Relaxed structures: ZrTiAg

In ZrTiAg, a fraction x of the Ag atoms was replaced by Cu. Every composition used one cell of 12 atoms with 4 of these sites, and the atoms and the lattice relaxed.

ZrTiAg (Cm), relaxed in r2SCAN (VASP):
{"group": "Cm", "cell": {"a": 4.421, "b": 4.421, "c": 6.285, "beta": 110.56}, "sites": [["Ag", "2a", 0.1842, 0.5, 0.3684], ["Ti", "2a", 0.3339, 0, 0.6676], ["Zr", "2a", 0.0011, 0, 0.0021]]}

ZrTiAg (Cm), relaxed in PBEsol (GPAW):
{"group": "Cm", "cell": {"a": 4.362, "b": 4.364, "c": 6.227, "beta": 110.49}, "sites": [["Ag", "2a", 0.3164, 0, 0.6327], ["Ti", "2a", 0.1661, 0.5, 0.3322], ["Zr", "2a", 0.4983, 0.5, 0.9969]]}

Zr4Ti4CuAg3 (Cm), relaxed in PBEsol (GPAW):
{"group": "Cm", "cell": {"a": 8.732, "b": 8.73, "c": 6.101, "beta": 110.92}, "sites": [["Ag", "2a", 0.3449, 0.5, 0.3752], ["Ag", "4b", 0.0921, 0.2485, 0.3673], ["Cu", "2a", 0.3409, 0, 0.3687], ["Ti", "2a", 0.1594, 0.5, 0.6623], ["Ti", "2a", 0.1717, 0, 0.6617], ["Ti", "4b", 0.4156, 0.2439, 0.662], ["Zr", "2a", 0.0013, 0.5, 0.0132], ["Zr", "2a", 0.0017, 0, 0.0002], ["Zr", "4b", 0.2515, 0.2483, 0.0065]]}

Zr2Ti2CuAg (Pm), relaxed in r2SCAN (VASP):
{"group": "Pm", "cell": {"a": 4.403, "b": 4.394, "c": 6.079, "beta": 111.23}, "sites": [["Ag", "1a", 0.6837, 0, 0.3675], ["Cu", "1b", 0.1894, 0.5, 0.3785], ["Ti", "1a", 0.3283, 0, 0.6567], ["Ti", "1b", 0.8282, 0.5, 0.6564], ["Zr", "1a", 0.0046, 0, 0.0092], ["Zr", "1b", 0.504, 0.5, 0.008]]}

Zr2Ti2CuAg (started in Pm), relaxed in PBEsol (GPAW):
{"group": "Amm2", "cell": {"a": 4.348, "b": 4.354, "c": 11.211}, "sites": [["Ag", "2a", 0, 0, 0.6836], ["Cu", "2b", 0.5, 0, 0.1882], ["Ti", "2a", 0, 0, 0.3285], ["Ti", "2b", 0.5, 0, 0.8285], ["Zr", "2a", 0, 0, 0.005], ["Zr", "2b", 0.5, 0, 0.5046]]}

Zr4Ti4Cu3Ag (Cm), relaxed in PBEsol (GPAW):
{"group": "Cm", "cell": {"a": 8.692, "b": 8.677, "c": 5.888, "beta": 111.57}, "sites": [["Ag", "2a", 0.3458, 0.5, 0.376], ["Cu", "2a", 0.3389, 0, 0.3652], ["Cu", "4b", 0.0942, 0.2482, 0.3752], ["Ti", "2a", 0.1556, 0.5, 0.6511], ["Ti", "2a", 0.17, 0, 0.6511], ["Ti", "4b", 0.4129, 0.2428, 0.6509], ["Zr", "2a", 0.0032, 0.5, 0.0219], ["Zr", "2a", 0.004, 0, 0.008], ["Zr", "4b", 0.2533, 0.2481, 0.0136]]}

ZrTiCu (Cm), relaxed in r2SCAN (VASP):
{"group": "Cm", "cell": {"a": 4.361, "b": 4.35, "c": 5.872, "beta": 111.78}, "sites": [["Cu", "2a", 0.1878, 0.5, 0.3756], ["Ti", "2a", 0.3224, 0, 0.6449], ["Zr", "2a", 0.0089, 0, 0.0177]]}

ZrTiCu (Cm), relaxed in PBEsol (GPAW):
{"group": "Cm", "cell": {"a": 4.319, "b": 4.312, "c": 5.807, "beta": 111.82}, "sites": [["Cu", "2a", 0.1871, 0.5, 0.3741], ["Ti", "2a", 0.3229, 0, 0.6459], ["Zr", "2a", 0.0091, 0, 0.0181]]}
